Relaxed structures from a DFT study of MeCHO adsorbed on 4H-SiC(0001), with one OH on each top Si atom

They can include metastable forms and reference structures, such as a clean host or a free molecule. Learned potentials proposed many of the starting structures, and made any amorphous part.

A slab (C50H28O13Si48), relaxed in r2SCAN+rVV10 with the first 36 atoms held:
139
Lattice="10.6518 0 0 -5.3259 9.2248 0 0 0 32" pbc="T T F"
H 0 0 5
H 5.326 0 5
H 2.663 1.538 5
H 7.989 1.538 5
H 0 3.075 5
H 5.326 3.075 5
H -2.663 4.613 5
H 2.663 4.613 5
H 0 6.15 5
H 5.326 6.15 5
H -2.663 7.688 5
H 2.663 7.688 5
C 0 0 6.098
C 5.326 0 6.098
C 2.663 1.537 6.098
C 7.989 1.537 6.098
C 0 3.075 6.098
C 5.326 3.075 6.098
C -2.663 4.612 6.098
C 2.663 4.612 6.098
C 0 6.15 6.098
C 5.326 6.15 6.098
C -2.663 7.687 6.098
C 2.663 7.687 6.098
Si 3.551 0 6.729
Si 8.877 0 6.729
Si 0.888 1.537 6.729
Si 6.213 1.537 6.729
Si -1.775 3.075 6.729
Si 3.551 3.075 6.729
Si 0.888 4.612 6.729
Si 6.213 4.612 6.729
Si -1.775 6.15 6.729
Si 3.551 6.15 6.729
Si -4.438 7.687 6.729
Si 0.888 7.687 6.729
C 3.551 0.001 8.617
C 8.876 0.002 8.617
C 0.888 1.536 8.616
C 6.214 1.536 8.617
C -1.775 3.076 8.617
C 3.552 3.076 8.617
C 0.888 4.611 8.616
C 6.214 4.611 8.618
C -1.776 6.149 8.618
C 3.551 6.152 8.616
C -4.438 7.686 8.616
C 0.888 7.686 8.617
Si 2.664 1.539 9.245
Si 7.988 1.54 9.248
Si 0 3.074 9.245
Si 5.328 3.073 9.249
Si 2.663 4.614 9.244
Si 7.988 4.612 9.249
Si 0 6.148 9.246
Si 5.326 6.149 9.245
Si -2.663 7.688 9.245
Si 2.663 7.689 9.246
Si -5.326 9.223 9.245
Si 0.001 9.223 9.247
C 2.664 1.542 11.127
C 7.989 1.543 11.133
C 0.001 3.072 11.126
C 5.328 3.07 11.134
C -2.664 4.613 11.135
C 2.663 4.617 11.126
C 0 6.144 11.129
C 5.326 6.147 11.127
C -2.662 7.691 11.127
C 2.663 7.692 11.13
C 0.001 9.22 11.13
C 5.326 9.22 11.127
Si 1.776 0.006 11.759
Si 7.103 0.007 11.768
Si 4.438 1.53 11.764
Si 9.766 1.532 11.761
Si 1.776 3.082 11.76
Si 7.101 3.078 11.78
Si -0.888 4.605 11.765
Si 4.438 4.608 11.761
Si -3.551 6.156 11.763
Si 1.775 6.156 11.762
Si -0.888 7.68 11.763
Si 4.438 7.682 11.764
C 1.781 0.015 13.649
C -0.879 1.523 13.644
C 4.443 4.6 13.647
C 7.107 0.014 13.66
C 4.442 1.519 13.654
C 1.783 3.092 13.652
C 7.106 3.084 13.687
C -0.883 4.593 13.658
C -3.545 6.166 13.653
C 1.78 6.165 13.652
C -0.883 7.669 13.656
C 4.442 7.672 13.657
Si 8.011 1.543 14.289
Si 2.673 1.554 14.256
Si 0.014 3.052 14.26
Si 5.326 3.059 14.273
Si -2.651 4.632 14.271
Si 2.676 4.632 14.26
Si 0.012 6.129 14.262
Si 5.337 6.131 14.259
Si -2.652 7.707 14.262
Si 2.673 7.702 14.267
Si -5.312 9.208 14.258
Si 0.012 9.204 14.261
O 2.765 1.628 15.91
O 8.25 1.561 15.91
O 0.107 2.965 15.91
O 5.309 3.014 15.919
O 2.764 4.709 15.912
O -2.562 4.754 15.922
O 5.438 6.047 15.911
O 0.12 6.051 15.912
O -2.567 7.786 15.912
O 2.768 7.757 15.918
O -5.185 9.125 15.907
O 0.135 9.132 15.905
H 1.961 2.002 16.307
H -0.674 2.524 16.288
H 4.508 2.577 16.254
H 1.966 5.1 16.303
H 7.316 5.219 16.28
H -0.679 5.681 16.32
H 4.637 5.666 16.305
H 1.951 8.075 16.335
H -3.363 8.182 16.301
H 4.652 8.815 16.33
H -0.663 8.813 16.351
H 7.562 1.428 16.599
H 7.222 3.391 17.779
O 6.735 1.478 18.145
C 6.58 2.67 18.316
H 4.895 3.893 18.617
C 5.548 3.252 19.216
H 4.967 2.477 19.71
H 6.027 3.904 19.953

A slab (C50H28O13Si48), relaxed in r2SCAN+rVV10 with the first 36 atoms held:
139
Lattice="10.6518 0 0 -5.3259 9.2248 0 0 0 32" pbc="T T F"
H 0 0 5
H 5.326 0 5
H 2.663 1.538 5
H 7.989 1.538 5
H 0 3.075 5
H 5.326 3.075 5
H -2.663 4.613 5
H 2.663 4.613 5
H 0 6.15 5
H 5.326 6.15 5
H -2.663 7.688 5
H 2.663 7.688 5
C 0 0 6.098
C 5.326 0 6.098
C 2.663 1.537 6.098
C 7.989 1.537 6.098
C 0 3.075 6.098
C 5.326 3.075 6.098
C -2.663 4.612 6.098
C 2.663 4.612 6.098
C 0 6.15 6.098
C 5.326 6.15 6.098
C -2.663 7.687 6.098
C 2.663 7.687 6.098
Si 3.551 0 6.729
Si 8.877 0 6.729
Si 0.888 1.537 6.729
Si 6.213 1.537 6.729
Si -1.775 3.075 6.729
Si 3.551 3.075 6.729
Si 0.888 4.612 6.729
Si 6.213 4.612 6.729
Si -1.775 6.15 6.729
Si 3.551 6.15 6.729
Si -4.438 7.687 6.729
Si 0.888 7.687 6.729
C 3.551 0.001 8.617
C 8.877 0.001 8.616
C 0.887 1.538 8.618
C 6.214 1.535 8.616
C -1.775 3.076 8.618
C 3.551 3.076 8.616
C 0.887 4.611 8.617
C 6.215 4.611 8.617
C -1.775 6.151 8.617
C 3.551 6.151 8.616
C -4.438 7.686 8.617
C 0.887 7.685 8.617
Si 2.663 1.54 9.246
Si 7.989 1.538 9.245
Si -0.001 3.075 9.249
Si 5.326 3.073 9.244
Si -2.661 4.614 9.248
Si 2.663 4.613 9.245
Si -0.001 6.147 9.248
Si 5.326 6.148 9.245
Si -2.662 7.689 9.247
Si 2.663 7.689 9.245
Si -5.326 9.224 9.245
Si 0 9.223 9.246
C 2.662 1.543 11.129
C 7.989 1.54 11.127
C -0.002 3.074 11.135
C 5.326 3.07 11.126
C -2.661 4.617 11.134
C 2.664 4.615 11.126
C 0 6.144 11.133
C 5.326 6.146 11.127
C -2.662 7.692 11.13
C 2.663 7.692 11.127
C -0.001 9.22 11.13
C 5.326 9.221 11.127
Si 1.775 0.007 11.763
Si 7.1 0.005 11.764
Si 4.438 1.531 11.762
Si 9.764 1.532 11.763
Si 1.775 3.082 11.765
Si 7.101 3.079 11.76
Si -0.888 4.61 11.78
Si 4.439 4.606 11.76
Si -3.551 6.157 11.763
Si 1.777 6.155 11.761
Si -0.886 7.68 11.768
Si 4.438 7.682 11.759
C 7.105 3.087 13.647
C 1.784 6.164 13.645
C 4.444 7.672 13.649
C 1.78 0.019 13.656
C 7.105 0.015 13.657
C 4.442 1.522 13.652
C 9.769 1.522 13.654
C 1.78 3.094 13.658
C -0.883 4.603 13.687
C 4.446 4.595 13.652
C -3.547 6.168 13.653
C -0.882 7.673 13.661
Si 2.675 1.558 14.262
Si 8 1.556 14.259
Si 0.011 3.055 14.271
Si 5.339 3.055 14.26
Si -2.664 4.628 14.272
Si 2.677 4.635 14.261
Si 0.022 6.144 14.29
Si 5.335 6.133 14.256
Si -2.651 7.708 14.261
Si 2.676 7.704 14.258
Si -5.315 9.205 14.262
Si 0.01 9.209 14.268
O 2.782 1.637 15.913
O 8.101 1.64 15.911
O 0.1 2.935 15.922
O 5.426 2.978 15.912
O -2.683 4.674 15.918
O 2.77 4.721 15.911
O 0.262 6.125 15.911
O 5.427 6.059 15.91
O -2.529 7.78 15.905
O 2.804 7.787 15.907
O -5.229 9.126 15.912
O 0.104 9.155 15.918
H 7.166 5.113 16.25
H 1.984 2.007 16.32
H 7.3 2.02 16.305
H -0.674 2.471 16.281
H 4.628 2.586 16.303
H 1.989 5.16 16.289
H 4.624 5.684 16.306
H 1.989 8.095 16.331
H 4.626 8.73 16.302
H -0.711 8.835 16.335
H -3.326 8.101 16.351
H -0.426 6.249 16.601
H -0.817 4.281 17.806
O -1.263 6.209 18.144
C -1.454 5.024 18.32
H 7.477 3.841 18.591
C -2.524 4.477 19.199
H 7.551 5.273 19.665
H -2.081 3.828 19.959

A slab (C50H28O13Si48), relaxed in r2SCAN+rVV10 with the first 36 atoms held:
139
Lattice="10.6518 0 0 -5.3259 9.2248 0 0 0 32" pbc="T T F"
H 0 0 5
H 5.326 0 5
H 2.663 1.538 5
H 7.989 1.538 5
H 0 3.075 5
H 5.326 3.075 5
H -2.663 4.613 5
H 2.663 4.613 5
H 0 6.15 5
H 5.326 6.15 5
H -2.663 7.688 5
H 2.663 7.688 5
C 0 0 6.098
C 5.326 0 6.098
C 2.663 1.537 6.098
C 7.989 1.537 6.098
C 0 3.075 6.098
C 5.326 3.075 6.098
C -2.663 4.612 6.098
C 2.663 4.612 6.098
C 0 6.15 6.098
C 5.326 6.15 6.098
C -2.663 7.687 6.098
C 2.663 7.687 6.098
Si 3.551 0 6.729
Si 8.877 0 6.729
Si 0.888 1.537 6.729
Si 6.213 1.537 6.729
Si -1.775 3.075 6.729
Si 3.551 3.075 6.729
Si 0.888 4.612 6.729
Si 6.213 4.612 6.729
Si -1.775 6.15 6.729
Si 3.551 6.15 6.729
Si -4.438 7.687 6.729
Si 0.888 7.687 6.729
C 3.551 0.001 8.617
C 8.877 0.001 8.617
C 0.888 1.536 8.617
C 6.214 1.536 8.617
C -1.775 3.076 8.616
C 3.551 3.076 8.617
C 0.888 4.612 8.617
C 6.213 4.611 8.617
C -1.775 6.151 8.617
C 3.551 6.151 8.617
C -4.438 7.686 8.617
C 0.888 7.686 8.617
Si 2.663 1.539 9.247
Si 7.989 1.539 9.245
Si 0.001 3.073 9.245
Si 5.326 3.073 9.246
Si -2.663 4.614 9.245
Si 2.663 4.614 9.246
Si 0 6.149 9.247
Si 5.326 6.148 9.246
Si -2.662 7.689 9.247
Si 2.664 7.688 9.245
Si -5.325 9.223 9.246
Si 0 9.223 9.247
C 2.663 1.542 11.13
C 7.99 1.542 11.127
C 0.001 3.07 11.128
C 5.326 3.07 11.13
C -2.663 4.616 11.128
C 2.663 4.617 11.13
C 0 6.146 11.131
C 5.326 6.145 11.129
C -2.662 7.692 11.13
C 2.664 7.691 11.128
C 0 9.22 11.13
C 5.326 9.22 11.129
Si 1.775 0.006 11.765
Si 7.103 0.006 11.762
Si 4.439 1.531 11.766
Si 9.765 1.531 11.762
Si 1.776 3.081 11.764
Si 7.101 3.081 11.763
Si -0.888 4.605 11.761
Si 4.439 4.606 11.764
Si -3.55 6.156 11.763
Si 1.776 6.157 11.764
Si -0.887 7.682 11.768
Si 4.438 7.681 11.765
C 7.109 0.017 13.648
C 1.78 0.017 13.657
C 4.443 1.52 13.657
C 9.771 1.521 13.653
C 1.78 3.092 13.657
C 7.106 3.091 13.656
C -0.882 4.595 13.652
C 4.444 4.595 13.656
C -3.545 6.166 13.654
C 1.782 6.168 13.657
C -0.883 7.672 13.663
C 4.443 7.67 13.657
Si 2.675 1.556 14.266
Si 8.002 1.554 14.261
Si 0.011 3.055 14.263
Si 5.337 3.055 14.267
Si -2.651 4.631 14.259
Si 2.675 4.632 14.264
Si 0.013 6.13 14.258
Si 5.339 6.13 14.264
Si -2.653 7.706 14.271
Si 2.674 7.71 14.269
Si -5.315 9.205 14.264
Si 0.016 9.207 14.269
O 2.778 1.633 15.915
O 8.123 1.628 15.909
O 0.096 2.975 15.915
O 5.435 2.986 15.916
O -2.549 4.713 15.911
O 2.771 4.711 15.915
O 0.092 6.032 15.91
O 5.441 6.049 15.914
O -2.579 7.773 15.918
O 2.773 7.783 15.918
O -5.218 9.132 15.914
O 0.198 9.168 15.902
H 7.306 1.926 16.338
H 1.98 1.999 16.326
H -0.696 2.567 16.301
H 4.644 2.602 16.324
H 1.973 5.094 16.312
H 7.298 5.082 16.31
H -0.723 5.646 16.27
H 4.645 5.672 16.32
H -3.367 8.181 16.31
H 1.991 8.186 16.333
H 4.634 8.76 16.319
H -0.508 8.817 16.463
H -2.008 6.584 18.254
H -1.036 5.078 18.411
O 0.113 8.039 18.454
C -1.218 6.08 18.809
C 0.039 6.884 18.796
H 0.949 6.353 19.155
H -1.526 5.941 19.851

A slab (C50H28O13Si48), relaxed in r2SCAN+rVV10 with the first 36 atoms held:
139
Lattice="10.6518 0 0 -5.3259 9.2248 0 0 0 32" pbc="T T F"
H 0 0 5
H 5.326 0 5
H 2.663 1.538 5
H 7.989 1.538 5
H 0 3.075 5
H 5.326 3.075 5
H -2.663 4.613 5
H 2.663 4.613 5
H 0 6.15 5
H 5.326 6.15 5
H -2.663 7.688 5
H 2.663 7.688 5
C 0 0 6.098
C 5.326 0 6.098
C 2.663 1.537 6.098
C 7.989 1.537 6.098
C 0 3.075 6.098
C 5.326 3.075 6.098
C -2.663 4.612 6.098
C 2.663 4.612 6.098
C 0 6.15 6.098
C 5.326 6.15 6.098
C -2.663 7.687 6.098
C 2.663 7.687 6.098
Si 3.551 0 6.729
Si 8.877 0 6.729
Si 0.888 1.537 6.729
Si 6.213 1.537 6.729
Si -1.775 3.075 6.729
Si 3.551 3.075 6.729
Si 0.888 4.612 6.729
Si 6.213 4.612 6.729
Si -1.775 6.15 6.729
Si 3.551 6.15 6.729
Si -4.438 7.687 6.729
Si 0.888 7.687 6.729
C 3.551 0.001 8.617
C 8.877 0.001 8.616
C 0.887 1.538 8.617
C 6.213 1.536 8.617
C -1.775 3.076 8.618
C 3.551 3.076 8.616
C 0.888 4.611 8.617
C 6.214 4.611 8.617
C -1.775 6.151 8.617
C 3.551 6.151 8.616
C -4.438 7.686 8.617
C 0.887 7.685 8.617
Si 2.663 1.54 9.245
Si 7.989 1.539 9.246
Si -0.001 3.075 9.248
Si 5.326 3.073 9.245
Si -2.662 4.614 9.248
Si 2.663 4.614 9.245
Si -0.001 6.147 9.248
Si 5.326 6.148 9.245
Si -2.662 7.689 9.247
Si 2.663 7.689 9.245
Si -5.326 9.224 9.245
Si 0 9.223 9.246
C 2.663 1.543 11.128
C 7.989 1.541 11.128
C -0.001 3.073 11.134
C 5.326 3.07 11.127
C -2.661 4.617 11.133
C 2.664 4.616 11.126
C 0 6.145 11.132
C 5.326 6.146 11.127
C -2.662 7.692 11.13
C 2.663 7.692 11.127
C 0 9.22 11.13
C 5.326 9.221 11.127
Si 1.775 0.008 11.762
Si 7.1 0.006 11.764
Si 4.438 1.531 11.762
Si 9.764 1.531 11.763
Si 1.776 3.082 11.764
Si 7.101 3.081 11.763
Si -0.888 4.609 11.777
Si 4.439 4.606 11.761
Si -3.551 6.156 11.764
Si 1.777 6.155 11.762
Si -0.886 7.68 11.767
Si 4.438 7.681 11.76
C 1.783 6.165 13.647
C 1.779 0.02 13.653
C 7.105 0.016 13.658
C 4.443 1.522 13.654
C 9.769 1.521 13.653
C 1.781 3.094 13.656
C 7.106 3.09 13.651
C -0.882 4.602 13.68
C 4.445 4.596 13.652
C -3.547 6.168 13.654
C -0.882 7.672 13.66
C 4.444 7.672 13.65
Si 2.675 1.558 14.261
Si 8 1.557 14.261
Si 0.013 3.055 14.266
Si 5.339 3.056 14.261
Si -2.658 4.632 14.277
Si 2.677 4.634 14.26
Si 0.02 6.141 14.285
Si 5.336 6.133 14.258
Si -2.653 7.709 14.258
Si 2.676 7.704 14.259
Si -5.315 9.206 14.261
Si 0.01 9.208 14.269
O 2.779 1.637 15.912
O 8.101 1.642 15.913
O 0.11 2.936 15.916
O 5.429 2.978 15.913
O -2.64 4.691 15.923
O 2.768 4.721 15.911
O 0.244 6.112 15.911
O 5.426 6.056 15.911
O -2.538 7.787 15.901
O 2.799 7.788 15.909
O -5.226 9.124 15.912
O 0.107 9.149 15.919
H 1.977 2.007 16.315
H 7.299 2.023 16.305
H -0.681 2.51 16.286
H 4.632 2.587 16.306
H 7.204 5.103 16.272
H 1.986 5.159 16.289
H 4.622 5.678 16.304
H -3.331 8.13 16.338
H 1.985 8.109 16.326
H 4.628 8.731 16.302
H -0.702 8.818 16.342
H -0.468 6.23 16.57
H -0.451 4.158 17.912
O -1.243 6.598 18.205
H -2.067 3.667 18.474
C -1.177 4.258 18.715
C -1.587 5.674 18.906
H -0.785 3.865 19.658
H -2.261 5.87 19.767
